Relaxed crystal structures

SiNF (Pmn21), relaxed in r2SCAN+rVV10:
{"group": "Pmn2_1", "cell": {"a": 2.891, "b": 4.814, "c": 4.828}, "sites": [["Si", "2a", 0, 0.1114, 0], ["N", "2a", 0, 0.9842, 0.3333], ["F", "2a", 0, 0.441, 0.0242]]}

Tl2CN2 (P-1), relaxed in r2SCAN+rVV10:
{"group": "P-1", "cell": {"a": 5.348, "b": 6.539, "c": 9.587, "alpha": 98.36, "beta": 98.67, "gamma": 113.65}, "sites": [["Tl", "2i", 0.0817, 0.9398, 0.3203], ["Tl", "2i", 0.3182, 0.68, 0.9526], ["Tl", "2i", 0.3831, 0.5674, 0.3149], ["C", "1a", 0, 0, 0], ["C", "2i", 0.2688, 0.7362, 0.6397], ["N", "2i", 0.0996, 0.761, 0.7058], ["N", "2i", 0.2151, 0.0077, 0.0732], ["N", "2i", 0.4486, 0.7118, 0.5816]]}
